Relaxed point defects in TeGaGe (R-3m)

Each is one defect in a periodic cell, named by the atoms that it adds and removes. Nearby atoms may have rearranged, and its site needn't be the most stable one. Unless it was free, the lattice is the bulk crystal's, which may come from another functional.

Ge in place of one Ga atom (Ga15Ge17Te16, charge -5), loosely relaxed in r2SCAN+rVV10:
48
Lattice="2.0248 -10.5213 0 -10.1241 -3.5071 0 0 -4.6761 -11.6913" pbc="T T T"
Ge -3.98 -7.076 -11.354
Ge -6.048 -17.567 -11.289
Ge -8.073 -14.015 -11.315
Ge -4.054 -14.023 -11.327
Ge -2.056 -10.479 -11.298
Ge 0.01 -14.042 -11.196
Ge -6.052 -10.527 -11.207
Ge -0.033 -7.038 -11.205
Ga -4.081 -7.079 -8.951
Ga -8.072 -13.971 -8.904
Ga -4.112 -14.049 -8.897
Ga -2.116 -10.478 -8.881
Ga -8.102 -7.068 -8.862
Ga -0.029 -13.93 -8.771
Ga -6.155 -10.616 -8.782
Ga -0.031 -6.999 -8.792
Te -4.122 -4.755 -7.694
Te -6.09 -15.236 -7.582
Te -0.017 -11.487 -7.621
Te -6.07 -8.235 -7.585
Te -4.081 -11.762 -7.515
Te -2.087 -8.16 -7.545
Te 0.014 -4.638 -7.53
Te -8.17 -11.75 -7.447
Te -2.495 -3.226 -5.148
Te -3.935 -7.041 -4.09
Te -8.02 -14.072 -4.028
Te -3.932 -14.083 -3.996
Te -1.873 -10.589 -3.962
Te -6.045 -10.507 -3.963
Te -8.104 -7.008 -4.038
Te 0.032 -6.937 -3.934
Ga -3.395 -4.638 -2.957
Ga 0.315 -12.273 -2.906
Ga -6.06 -8.053 -2.86
Ga -8.135 -11.721 -2.793
Ga -3.94 -11.736 -2.843
Ga -1.925 -8.244 -2.805
Ga -7.982 -4.709 -2.804
Ge -0.879 -4.168 -2.752
Ge -4.099 -4.701 -0.557
Ge -2.005 -1.141 -0.466
Ge -4.011 -11.716 -0.4
Ge -1.997 -8.155 -0.36
Ge -6.077 -8.141 -0.422
Ge -0.018 -4.667 -0.412
Ge -8.098 -11.701 -0.346
Ge -8.118 -4.737 -0.35

Ge in place of one Ga atom (Ga15Ge17Te16, charge -2, atomic moments summing to 0.5 μB), loosely relaxed in r2SCAN+rVV10:
48
Lattice="2.0248 -10.5213 0 -10.1241 -3.5071 0 0 -4.6761 -11.6913" pbc="T T T"
Ge -6.04 -17.541 -11.288
Ge 0.027 -14.058 -11.35
Ge -4.018 -14.028 -11.289
Ge -6.033 -10.507 -11.299
Ge 0.036 -7.055 -11.297
Ge -4.015 -7.029 -11.308
Ge -8 -14.033 -11.22
Ge -1.994 -10.519 -11.242
Ga 0.003 -14.052 -8.906
Ga -6.057 -10.544 -8.86
Ga -8.08 -7.015 -8.855
Ga -4.033 -7.034 -8.875
Ga -0.006 -7.044 -8.874
Ga -4.053 -14.052 -8.846
Ga -8.007 -14.029 -8.816
Ga -2.07 -10.546 -8.836
Te 0.025 -11.688 -7.671
Te -8.094 -11.689 -7.571
Te -6.05 -8.201 -7.596
Te -2.019 -8.196 -7.575
Te -4.028 -4.697 -7.605
Te 0.019 -4.686 -7.621
Te -6.018 -15.243 -7.502
Te -4.075 -11.744 -7.528
Te -2.2 -3.154 -4.643
Te -8.084 -13.942 -4.053
Te -2.072 -10.497 -4.076
Te -4.073 -6.992 -4.137
Te -0.043 -7.034 -4.091
Te -3.998 -14.071 -4.016
Te -6.078 -10.447 -4.049
Te -8.287 -7.046 -3.922
Ga 0.005 -11.711 -2.937
Ga -3.548 -4.703 -2.867
Ga -4.06 -11.738 -2.85
Ga -8.098 -11.61 -2.812
Ga -2.085 -8.174 -2.848
Ga -6.143 -8.064 -2.845
Ga -8.065 -4.686 -2.844
Ge -0.856 -4.86 -2.676
Ge -1.99 -1.215 -0.465
Ge -8.066 -11.671 -0.377
Ge -4.025 -11.687 -0.409
Ge -6.031 -8.163 -0.409
Ge -2.011 -8.16 -0.405
Ge -8.085 -4.678 -0.401
Ge -4.005 -4.672 -0.441
Ge 0.075 -4.74 -0.34

Ge in place of one Ga atom (Ga15Ge17Te16, charge -4, atomic moments summing to 0.6 μB), loosely relaxed in r2SCAN+rVV10:
48
Lattice="2.0248 -10.5213 0 -10.1241 -3.5071 0 0 -4.6761 -11.6913" pbc="T T T"
Ge -6.061 -17.568 -11.293
Ge 0 -14.069 -11.298
Ge -8.046 -14.034 -11.301
Ge -4.045 -14.019 -11.313
Ge -6.056 -10.507 -11.279
Ge -4.021 -7.064 -11.338
Ge -2.052 -10.497 -11.238
Ge -0.03 -7.042 -11.187
Ga -8.074 -14.011 -8.893
Ga -4.114 -14.041 -8.885
Ga -0.01 -14.038 -8.863
Ga -4.075 -7.091 -8.935
Ga -8.122 -7.048 -8.864
Ga -6.093 -10.576 -8.844
Ga -2.114 -10.52 -8.834
Ga -0.041 -7.01 -8.782
Te -0.006 -11.621 -7.661
Te -4.11 -4.747 -7.691
Te -6.085 -15.236 -7.561
Te -6.087 -8.223 -7.586
Te -4.089 -11.756 -7.499
Te -8.123 -11.728 -7.523
Te -2.07 -8.188 -7.528
Te -0.001 -4.652 -7.519
Te -2.603 -3.15 -5.015
Te -8.077 -14.037 -4.056
Te -3.98 -6.985 -4.095
Te -6.055 -10.476 -3.997
Te -8.111 -6.982 -4.05
Te 0.012 -6.91 -3.971
Te -3.992 -14.064 -3.944
Te -1.906 -10.529 -3.924
Ga -3.963 -11.709 -2.851
Ga -6.077 -8.048 -2.866
Ga -3.229 -4.694 -2.903
Ga -1.622 -1.795 -2.912
Ga -8.132 -11.668 -2.83
Ga -1.979 -8.184 -2.832
Ga -8.05 -4.668 -2.827
Ge -0.728 -4.226 -2.634
Ge -4.047 -4.686 -0.539
Ge -2.014 -1.214 -0.485
Ge -8.097 -11.704 -0.386
Ge -4.036 -11.7 -0.409
Ge -6.061 -8.148 -0.431
Ge -2.01 -8.141 -0.388
Ge -8.142 -4.727 -0.377
Ge -0.001 -4.694 -0.311

Ge in place of one Te atom (Ga16Ge17Te15, charge -2), relaxed in r2SCAN+rVV10:
48
Lattice="2.0248 -10.5213 0 -10.1241 -3.5071 0 0 -4.6761 -11.6913" pbc="T T T"
Ge -8.11 -14.049 -11.302
Ge -4.045 -14.023 -11.322
Ge -6.09 -10.512 -11.302
Ge -2.021 -10.53 -11.317
Ge -4.037 -7.006 -11.299
Ge -6.084 -17.526 -11.216
Ge 0.013 -14.04 -11.195
Ge -0.001 -7.027 -11.222
Ga -4.047 -14.08 -8.888
Ga -8.105 -14.042 -8.859
Ga -6.088 -10.534 -8.861
Ga -1.999 -10.544 -8.882
Ga -4.063 -7.047 -8.86
Ga -8.398 -7.188 -8.759
Ga -0.022 -6.741 -8.765
Ga 0.275 -14.224 -8.742
Te -6.069 -15.235 -7.655
Te -4.035 -11.725 -7.65
Te -6.097 -8.198 -7.652
Te -2.015 -8.216 -7.653
Te -4.036 -4.696 -7.651
Te -8.111 -11.702 -7.649
Te 0.008 -11.74 -7.645
Ge 0.009 -4.732 -7.374
Te 0.006 -6.984 -4.162
Te -8.101 -14.002 -4.119
Te -4.058 -13.999 -4.117
Te -6.072 -10.492 -4.112
Te -2.026 -10.497 -4.116
Te -8.095 -6.978 -4.127
Te -4.048 -6.993 -4.106
Te -2.033 -3.474 -4.123
Ga 0.007 -4.653 -2.861
Ga -8.105 -11.663 -2.839
Ga -4.044 -11.664 -2.828
Ga 0.009 -11.663 -2.828
Ga -6.075 -8.154 -2.839
Ga -1.985 -8.156 -2.842
Ga -8.098 -4.654 -2.823
Ga -4.048 -4.647 -2.846
Ge -8.113 -11.713 -0.404
Ge -4.066 -11.696 -0.394
Ge -6.093 -8.177 -0.406
Ge -1.992 -8.199 -0.4
Ge -8.135 -4.652 -0.39
Ge -4.058 -4.669 -0.412
Ge -0.003 -4.662 -0.417
Ge -2.006 -1.155 -0.394

Ge in place of one Te atom (Ga16Ge17Te15, charge -1, atomic moments summing to 0.5 μB), loosely relaxed in r2SCAN+rVV10:
48
Lattice="2.0248 -10.5213 0 -10.1241 -3.5071 0 0 -4.6761 -11.6913" pbc="T T T"
Ge -8.1 -14.039 -11.298
Ge -4.048 -14.024 -11.314
Ge 0.001 -14.034 -11.262
Ge -6.077 -10.517 -11.299
Ge -2.026 -10.524 -11.31
Ge -4.045 -7.015 -11.293
Ge -6.077 -17.531 -11.235
Ge -0.002 -7.005 -11.227
Ga -8.1 -14.06 -8.859
Ga -4.048 -14.068 -8.886
Ga -2.022 -10.552 -8.878
Ga -6.084 -10.54 -8.859
Ga -4.056 -7.045 -8.854
Ga 0.134 -14.149 -8.795
Ga -8.231 -7.105 -8.763
Ga -0.009 -6.911 -8.742
Ge 0.006 -4.709 -7.729
Te -6.058 -15.213 -7.62
Te -8.083 -11.736 -7.612
Te -4.042 -11.729 -7.633
Te -0.004 -11.722 -7.634
Te -6.062 -8.217 -7.609
Te -2.033 -8.236 -7.615
Te -4.061 -4.702 -7.627
Te -8.095 -14.005 -4.112
Te -4.063 -14 -4.099
Te -6.078 -10.49 -4.104
Te -2.033 -10.505 -4.091
Te -8.104 -6.981 -4.113
Te -4.049 -6.989 -4.115
Te 0.004 -6.97 -4.104
Te -2.021 -3.478 -4.127
Ga -8.096 -11.669 -2.833
Ga -4.059 -11.669 -2.818
Ga 0.015 -11.667 -2.832
Ga -6.068 -8.152 -2.838
Ga -2.015 -8.157 -2.84
Ga -8.104 -4.652 -2.814
Ga -4.046 -4.65 -2.849
Ga 0.005 -4.631 -2.826
Ge -8.103 -11.702 -0.398
Ge -4.062 -11.691 -0.385
Ge -6.085 -8.175 -0.406
Ge -2.017 -8.184 -0.407
Ge -8.12 -4.66 -0.372
Ge -4.054 -4.669 -0.413
Ge -0.003 -4.655 -0.381
Ge -2.02 -1.166 -0.391

Te in place of one Ga atom (Ga15Ge16Te17, charge -1), relaxed in r2SCAN+rVV10:
48
Lattice="2.0248 -10.5213 0 -10.1241 -3.5071 0 0 -4.6761 -11.6913" pbc="T T T"
Ge -6.08 -17.589 -11.317
Ge 0.006 -14.083 -11.285
Ge -4.105 -14.034 -11.268
Ge -6.076 -10.543 -11.322
Ge -4.059 -7.033 -11.311
Ge -0.019 -7.039 -11.302
Ge -8.038 -14.089 -11.169
Ge -2.13 -10.563 -11.236
Ga -6.076 -10.562 -8.887
Ga -8.108 -7.052 -8.871
Ga -4.064 -7.028 -8.879
Ga -0.013 -7.029 -8.865
Ga -8.057 -14.078 -8.771
Ga -0.009 -14.085 -8.844
Ga -4.096 -14.042 -8.834
Ga -2.075 -10.536 -8.812
Te -8.105 -11.704 -7.585
Te -0.02 -11.723 -7.602
Te -6.063 -8.235 -7.628
Te -2.033 -8.187 -7.578
Te -4.083 -4.708 -7.588
Te 0.011 -4.708 -7.566
Te -6.066 -15.254 -7.541
Te -4.082 -11.716 -7.541
Te -7.573 -6.567 -4.609
Te -2.244 -3.391 -4.38
Te -8.131 -14.056 -4.099
Te -4.075 -13.856 -4.07
Te -6.137 -10.474 -4.073
Te -2.033 -10.386 -4.064
Te -0.061 -7.087 -4.032
Te -4.048 -7.002 -4.02
Ga -0.046 -11.788 -2.933
Ga -6.306 -8.095 -2.884
Ga -8.061 -4.648 -2.922
Ga -4.019 -4.586 -2.946
Ga -8.1 -11.741 -2.834
Ga -4.038 -11.566 -2.825
Ga -2.106 -8.121 -2.727
Te 0.628 -4.761 -2.649
Ge -8.116 -4.73 -0.463
Ge -4.079 -4.671 -0.485
Ge -2.049 -1.208 -0.474
Ge -8.109 -11.71 -0.389
Ge -4.071 -11.683 -0.392
Ge -6.122 -8.193 -0.433
Ge -2.047 -8.22 -0.321
Ge -0.015 -4.786 -0.118

Te in place of one Ga atom (Ga15Ge16Te17, charge -3), relaxed in r2SCAN+rVV10:
48
Lattice="2.0248 -10.5213 0 -10.1241 -3.5071 0 0 -4.6761 -11.6913" pbc="T T T"
Ge -6.094 -17.554 -11.315
Ge 0.006 -14.075 -11.277
Ge -4.054 -13.979 -11.318
Ge -6.079 -10.542 -11.341
Ge -2.09 -10.53 -11.271
Ge -4.048 -7.026 -11.305
Ge -8.051 -14.072 -11.228
Ge -0.011 -6.954 -11.131
Ga -4.044 -14.003 -8.881
Ga -6.064 -10.59 -8.923
Ga -8.122 -7.033 -8.866
Ga -4.022 -7.024 -8.882
Ga -8.056 -14.058 -8.833
Ga 0.001 -14.078 -8.831
Ga -2.062 -10.514 -8.844
Ga -0.014 -6.948 -8.718
Te -6.044 -8.248 -7.686
Te -6.045 -15.193 -7.587
Te -8.075 -11.712 -7.574
Te -0.012 -11.701 -7.611
Te -4.079 -4.701 -7.568
Te -4.059 -11.699 -7.537
Te -2.043 -8.193 -7.524
Te 0.015 -4.618 -7.45
Te -7.399 -6.627 -4.875
Te 0.023 -7.225 -4.31
Te -2.255 -3.474 -4.312
Te -8.129 -14.161 -4.073
Te -6.141 -10.538 -4.021
Te -2.085 -10.457 -3.991
Te -4.053 -7.072 -3.959
Te -4.229 -13.958 -3.912
Ga -4.107 -4.637 -2.958
Ga -8.196 -11.761 -2.9
Ga -0.065 -11.822 -2.922
Ga -6.504 -8.135 -2.912
Ga -1.921 -8.061 -2.856
Ga -8.324 -5.138 -2.863
Ga -4.061 -11.65 -2.774
Te -9.402 -7.732 -2.472
Ge -6.111 -8.187 -0.484
Ge -4.076 -4.669 -0.493
Ge -2.026 -1.208 -0.452
Ge -8.131 -11.705 -0.44
Ge -1.988 -8.174 -0.415
Ge -8.13 -4.712 -0.434
Ge -4.068 -11.657 -0.35
Ge 0.001 -4.647 -0.064

Te in place of one Ga atom (Ga15Ge16Te17, charge -2, atomic moments summing to 0.6 μB), loosely relaxed in r2SCAN+rVV10:
48
Lattice="2.0248 -10.5213 0 -10.1241 -3.5071 0 0 -4.6761 -11.6913" pbc="T T T"
Ge -6.098 -17.605 -11.356
Ge 0.004 -14.09 -11.283
Ge -4.078 -14.024 -11.304
Ge -6.086 -10.562 -11.341
Ge -4.047 -7.044 -11.311
Ge -8.05 -14.088 -11.184
Ge -2.126 -10.574 -11.236
Ge -0.017 -7.016 -11.2
Ga -4.057 -14.022 -8.872
Ga -6.081 -10.587 -8.915
Ga -8.123 -7.063 -8.906
Ga -4.035 -7.031 -8.885
Ga -8.068 -14.073 -8.79
Ga -0.007 -14.088 -8.841
Ga -2.087 -10.539 -8.813
Ga -0.015 -6.972 -8.779
Te -6.057 -8.246 -7.68
Te -6.049 -15.24 -7.602
Te -8.096 -11.709 -7.571
Te -0.028 -11.723 -7.599
Te -4.081 -4.711 -7.578
Te -4.092 -11.72 -7.536
Te -2.037 -8.195 -7.549
Te 0.015 -4.651 -7.5
Te -7.468 -6.601 -4.793
Te -2.237 -3.451 -4.328
Te -8.149 -14.076 -4.091
Te 0.003 -7.025 -4.145
Te -4.107 -13.878 -4.008
Te -6.133 -10.509 -4.032
Te -2.035 -10.408 -4.018
Te -4.07 -7.057 -3.964
Ga -8.125 -4.829 -2.972
Ga -0.045 -11.814 -2.917
Ga -8.169 -11.715 -2.859
Ga -6.488 -8.125 -2.878
Ga -4.055 -4.637 -2.941
Ga -4.035 -11.582 -2.787
Ga -1.978 -8.055 -2.805
Te -9.435 -7.877 -2.485
Ge -6.12 -8.21 -0.451
Ge -8.134 -4.769 -0.489
Ge -4.082 -4.688 -0.48
Ge -2.028 -1.22 -0.455
Ge -8.128 -11.71 -0.41
Ge -4.068 -11.693 -0.365
Ge -2.018 -8.212 -0.379
Ge -0.028 -4.737 -0.06

Te in place of one Ge atom (Ga16Ge15Te17, charge -2), loosely relaxed in r2SCAN+rVV10:
48
Lattice="2.0248 -10.5213 0 -10.1241 -3.5071 0 0 -4.6761 -11.6913" pbc="T T T"
Ge 0.02 -6.852 -11.375
Ge -6.068 -17.509 -11.324
Ge -4.094 -13.983 -11.266
Ge -0.056 -14.021 -11.3
Ge -5.986 -10.594 -11.268
Ge -4.015 -7.092 -11.303
Ge -8.486 -13.939 -11.233
Ge -1.723 -10.513 -10.924
Ga -0.04 -7.385 -8.962
Ga -8.005 -14.195 -8.851
Ga -0.032 -14.101 -8.861
Ga -8.092 -7.123 -8.888
Ga -4.018 -7.107 -8.874
Ga -4.135 -14.107 -8.805
Ga -6.091 -10.667 -8.823
Ga -2.238 -10.77 -8.581
Te -0.002 -4.907 -7.778
Te -8.127 -11.813 -7.558
Te -6.045 -8.292 -7.636
Te -4.082 -4.773 -7.617
Te -6.042 -15.4 -7.477
Te 0.02 -11.823 -7.505
Te -2.063 -8.292 -7.505
Te -4.273 -11.908 -7.299
Te -2.214 -3.323 -4.502
Te -7.763 -6.824 -4.388
Te 0.043 -6.976 -4.184
Te -8.038 -13.964 -4.046
Te -3.933 -13.938 -3.988
Te -6.043 -10.462 -4.006
Te -1.995 -10.328 -4.014
Te -4.015 -6.967 -4.027
Ga 0.1 -4.358 -3.708
Ga 0.023 -11.686 -2.901
Ga -3.971 -11.59 -2.764
Ga -8.005 -4.638 -2.836
Ga -8.085 -11.601 -2.736
Ga -6.059 -8.113 -2.715
Ga -1.964 -7.988 -2.69
Ga -3.855 -4.622 -2.726
Te -0.496 -4.21 -1.231
Ge -7.979 -4.667 -0.385
Ge -2.072 -1.126 -0.444
Ge -4.008 -11.662 -0.334
Ge -8.152 -11.62 -0.294
Ge -6.247 -8.264 -0.277
Ge -2.052 -8.058 -0.242
Ge -3.858 -4.809 -0.243

Te in place of one Ge atom (Ga16Ge15Te17, charge -4), loosely relaxed in r2SCAN+rVV10:
48
Lattice="2.0248 -10.5213 0 -10.1241 -3.5071 0 0 -4.6761 -11.6913" pbc="T T T"
Ge -8.254 -13.991 -11.666
Ge -6.02 -17.78 -11.39
Ge -3.915 -14.024 -11.366
Ge 0.044 -13.957 -11.293
Ge -6.123 -10.638 -11.35
Ge -3.974 -7.055 -11.289
Te -0.901 -8.855 -10.961
Ge -0.003 -6.111 -11.01
Ge -2.941 -10.975 -10.919
Ga -8.194 -14.098 -9.176
Ga -4.053 -14.047 -8.923
Ga -6.068 -10.659 -8.898
Ga -8.166 -7.211 -8.937
Ga -4.011 -7.127 -8.853
Ga 0.032 -14.123 -8.845
Ga -0.096 -7.183 -8.805
Ga -2.112 -10.56 -8.68
Te -6.107 -15.307 -7.81
Te -8.123 -11.823 -7.653
Te 0.006 -11.757 -7.616
Te -6.066 -8.303 -7.646
Te -4.064 -4.758 -7.625
Te -4.191 -11.867 -7.396
Te -0.01 -4.686 -7.426
Te -2.108 -8.237 -7.337
Te -7.842 -6.952 -4.377
Te -8.027 -14.015 -4.165
Te -3.946 -13.903 -4.152
Te -1.972 -10.427 -4.052
Te -3.915 -6.956 -4.077
Te -5.988 -10.507 -4.036
Te -1.875 -3.514 -3.994
Te 0.159 -6.806 -3.938
Ga -7.973 -4.73 -3.035
Ga 0.073 -11.688 -2.883
Ga -6.013 -8.091 -2.864
Ga -3.956 -4.59 -2.873
Ga -8.046 -11.706 -2.811
Ga -1.841 -8.034 -2.834
Ga -3.948 -11.647 -2.737
Ga 0.505 -4.413 -2.003
Ge -8.101 -4.907 -0.6
Ge -4.219 -4.661 -0.462
Ge -2.098 -1.035 -0.459
Ge -7.973 -11.75 -0.379
Ge -6.024 -8.291 -0.427
Ge -1.91 -8.098 -0.416
Ge -4.038 -11.73 -0.286

Te in place of one Ge atom (Ga16Ge15Te17, charge +1, atomic moments summing to 0.5 μB), relaxed in r2SCAN+rVV10:
48
Lattice="2.0248 -10.5213 0 -10.1241 -3.5071 0 0 -4.6761 -11.6913" pbc="T T T"
Ge -6.049 -17.543 -11.293
Ge -4.033 -14.054 -11.289
Ge 0.005 -14.01 -11.276
Ge -6.081 -10.54 -11.275
Ge -4.058 -7.006 -11.284
Ge -7.863 -14.166 -11.205
Ge -2.25 -10.672 -11.177
Ge 0.015 -6.76 -11.193
Ga -4.052 -14.045 -8.85
Ga -8.111 -7.046 -8.856
Ga -4.073 -7.035 -8.854
Ga -8.089 -14.064 -8.786
Ga -0.006 -14.066 -8.841
Ga -6.074 -10.556 -8.84
Ga -2.055 -10.568 -8.764
Ga -0.003 -7.016 -8.781
Te -6.045 -15.243 -7.571
Te -8.098 -11.719 -7.576
Te 0.006 -11.727 -7.575
Te -6.078 -8.22 -7.592
Te -2.034 -8.207 -7.589
Te -4.053 -4.705 -7.586
Te -4.083 -11.742 -7.531
Te 0.003 -4.67 -7.546
Te 0.002 -7.064 -4.2
Te -8.032 -6.939 -4.194
Te -2.088 -3.439 -4.163
Te -8.097 -14.003 -4.11
Te -4.05 -13.997 -4.101
Te -6.066 -10.494 -4.122
Te -2.027 -10.482 -4.103
Te -4.048 -6.984 -4.111
Ga 0.015 -4.655 -3.149
Ga -8.081 -11.656 -2.87
Ga -6.07 -8.166 -2.869
Ga -2.02 -8.147 -2.854
Ga -8.093 -4.643 -2.852
Ga -4.039 -11.661 -2.84
Ga 0.009 -11.646 -2.845
Ga -4.054 -4.658 -2.843
Ge -8.085 -11.744 -0.434
Ge -4.059 -11.684 -0.41
Ge -6.016 -8.169 -0.432
Ge -2.03 -8.226 -0.418
Ge -8.061 -4.656 -0.415
Ge -4.098 -4.657 -0.406
Te -0.002 -4.682 -0.416
Ge -2.065 -1.128 -0.409

Te in place of one Ge atom (Ga16Ge15Te17, charge -1, atomic moments summing to 0.5 μB), relaxed in r2SCAN+rVV10:
48
Lattice="2.0248 -10.5213 0 -10.1241 -3.5071 0 0 -4.6761 -11.6913" pbc="T T T"
Ge -6.063 -17.564 -11.306
Ge -4.078 -14.044 -11.296
Ge -0.004 -13.991 -11.283
Ge -8.322 -13.939 -11.333
Ge -6.068 -10.591 -11.279
Ge -4.023 -7.054 -11.297
Ge -0.006 -6.819 -11.257
Ge -2.163 -10.635 -11.027
Ga -8.03 -14.136 -8.913
Ga -8.081 -7.098 -8.868
Ga -4.035 -7.076 -8.868
Ga -4.092 -14.092 -8.846
Ga -0.009 -14.079 -8.848
Ga -6.067 -10.63 -8.839
Ga 0.024 -7.202 -8.837
Ga -2.079 -10.655 -8.621
Te -6.038 -8.277 -7.619
Te 0.014 -4.797 -7.649
Te -4.06 -4.742 -7.609
Te -6.038 -15.326 -7.536
Te -8.073 -11.797 -7.548
Te 0.051 -11.773 -7.528
Te -2.032 -8.238 -7.531
Te -4.143 -11.832 -7.43
Te -2.137 -3.363 -4.383
Te -7.838 -6.879 -4.318
Te -8.041 -13.991 -4.068
Te -6.028 -10.482 -4.051
Te -3.987 -6.973 -4.069
Te 0.064 -7.008 -4.135
Te -3.975 -13.965 -4.044
Te -1.986 -10.401 -4.038
Ga 0.103 -4.46 -3.4
Ga 0.044 -11.681 -2.868
Ga -8.042 -11.653 -2.761
Ga -3.983 -11.632 -2.791
Ga -6.015 -8.136 -2.78
Ga -1.962 -8.061 -2.752
Ga -8.024 -4.659 -2.845
Ga -3.921 -4.631 -2.805
Te -0.682 -4.297 -0.91
Ge -4.035 -11.709 -0.363
Ge -8.042 -4.702 -0.4
Ge -2.062 -1.104 -0.414
Ge -8.09 -11.64 -0.325
Ge -6.152 -8.243 -0.345
Ge -2.048 -8.172 -0.316
Ge -4.057 -4.732 -0.346

Te in place of one Ge atom (Ga16Ge15Te17, charge -3, atomic moments summing to 0.6 μB), loosely relaxed in r2SCAN+rVV10:
48
Lattice="2.0248 -10.5213 0 -10.1241 -3.5071 0 0 -4.6761 -11.6913" pbc="T T T"
Ge -6.064 -17.504 -11.261
Ge -4.081 -13.967 -11.26
Ge -8.527 -13.898 -11.336
Ge -5.952 -10.572 -11.279
Ge -4.003 -7.078 -11.268
Ge 0.02 -6.861 -11.303
Ge -0.043 -13.997 -11.234
Ge -1.6 -10.394 -11.113
Ga -8.07 -14.161 -8.937
Ga -0.055 -7.32 -8.884
Ga -4.138 -14.085 -8.806
Ga -0.04 -14.074 -8.797
Ga -6.062 -10.659 -8.839
Ga -2.215 -10.723 -8.766
Ga -8.098 -7.108 -8.825
Ga -4.017 -7.103 -8.845
Te -8.103 -11.805 -7.573
Te -6.046 -8.301 -7.604
Te -0.015 -4.871 -7.649
Te -4.108 -4.767 -7.59
Te -6.099 -15.332 -7.51
Te -0.005 -11.759 -7.525
Te -2.071 -8.302 -7.487
Te -4.2 -11.859 -7.343
Te -2.463 -3.276 -4.549
Te -7.633 -6.8 -4.381
Te 0.054 -7.191 -4.156
Ga 0.055 -4.445 -4.138
Te -8.054 -14.06 -4.01
Te -6.051 -10.512 -3.954
Te -3.954 -7.004 -3.98
Te -4.047 -13.975 -3.918
Te -2.014 -10.412 -3.931
Ga 0.056 -11.823 -2.82
Ga -8.087 -4.755 -2.758
Ga -3.928 -4.619 -2.756
Ga -8.076 -11.709 -2.704
Ga -3.983 -11.65 -2.707
Ga -6.028 -8.139 -2.718
Ga -1.94 -8.089 -2.651
Te -0.34 -3.93 -1.52
Ge -2.061 -1.097 -0.371
Ge -4.004 -11.659 -0.279
Ge -8.135 -11.617 -0.263
Ge -6.233 -8.247 -0.284
Ge -3.829 -4.769 -0.286
Ge -7.993 -4.655 -0.315
Ge -2.03 -8.027 -0.213

Te in place of one Ge atom (Ga32Ge31Te33, charge +2), relaxed in r2SCAN+rVV10:
96
Lattice="8.0993 -4.6761 -11.6913 0 9.3522 -11.6913 8.0993 4.6761 11.6913" pbc="T T T"
Te 8.103 4.669 -19.278
Te 8.099 2.292 -15.795
Te 6.017 5.885 -15.795
Te 10.169 5.878 -15.8
Ga 8.091 4.688 -14.807
Ga 8.091 -2.328 -14.533
Ga 2.01 8.202 -14.535
Ga 14.168 8.2 -14.534
Ge 8.095 -2.345 -12.104
Ge 6.069 1.107 -12.114
Ge 10.138 1.095 -12.122
Ge 3.98 4.72 -12.121
Te 8.114 4.666 -12.097
Ge 12.221 4.704 -12.124
Ge 2.002 8.198 -12.106
Ge 6.004 8.221 -12.119
Ge 10.176 8.218 -12.116
Ge 14.18 8.192 -12.106
Ge 8.102 -0.018 -11.274
Ge 4.017 7.033 -11.269
Ge 12.168 7.022 -11.274
Ge 5.85 3.395 -11.214
Ge 10.358 3.373 -11.217
Ge 8.086 7.259 -11.214
Ga 8.11 -0.039 -8.848
Ga 6.078 3.497 -8.787
Ga 10.142 3.488 -8.79
Ga 4.036 7.016 -8.844
Ga 8.102 6.995 -8.789
Ga 12.179 7.011 -8.849
Te 6.077 -1.181 -7.591
Te 10.138 -1.18 -7.587
Te 4.044 2.319 -7.592
Te 8.108 2.313 -7.597
Te 12.173 2.316 -7.589
Te 2.024 5.834 -7.59
Te 6.063 5.842 -7.584
Te 10.143 5.838 -7.595
Te 14.185 5.828 -7.59
Te 4.053 9.349 -7.591
Te 8.107 9.349 -7.594
Te 12.157 9.343 -7.593
Te 4.029 0.018 -4.12
Te 8.091 0.013 -4.109
Te 12.151 0.017 -4.114
Te 2.016 3.506 -4.12
Te 6.071 3.513 -4.111
Te 10.119 3.517 -4.111
Te 14.168 3.508 -4.114
Te 4.056 7.017 -4.112
Te 8.097 7.024 -4.111
Te 12.141 7.024 -4.108
Te 6.079 10.541 -4.12
Te 10.105 10.544 -4.121
Ga 6.056 -1.111 -2.852
Ga 10.121 -1.117 -2.85
Ga 2.059 5.83 -2.854
Ga 4.086 9.345 -2.857
Ga 12.095 9.352 -2.854
Ga 4.044 2.353 -2.847
Ga 8.094 2.359 -2.84
Ga 12.136 2.354 -2.842
Ga 6.082 5.846 -2.841
Ga 10.11 5.85 -2.841
Ga 14.132 5.832 -2.847
Ga 8.092 9.36 -2.848
Ge 4.04 2.33 -0.421
Ge 8.101 2.339 -0.415
Ge 12.155 2.334 -0.417
Ge 6.086 5.839 -0.416
Ge 10.123 5.843 -0.415
Ge 8.102 9.367 -0.421
Ge 2.022 1.173 0.408
Ge 6.074 1.195 0.412
Ge 10.13 1.191 0.407
Ge 14.174 1.169 0.404
Ge 4.084 4.653 0.412
Ge 8.108 4.67 0.402
Ge 12.131 4.658 0.407
Ge 6.111 8.165 0.41
Ge 10.101 8.17 0.413
Ge 8.095 11.692 0.408
Ga 2.026 1.158 2.834
Ga 6.076 1.164 2.839
Ga 10.142 1.162 2.833
Ga 14.185 1.156 2.83
Ga 4.068 4.648 2.84
Ga 8.113 4.659 2.83
Ga 12.155 4.651 2.834
Ga 6.098 8.17 2.838
Ga 10.12 8.173 2.841
Ga 8.105 11.686 2.835
Te 6.094 3.496 4.106
Te 10.13 3.496 4.103
Te 8.108 6.991 4.104
Te 8.09 4.691 7.58
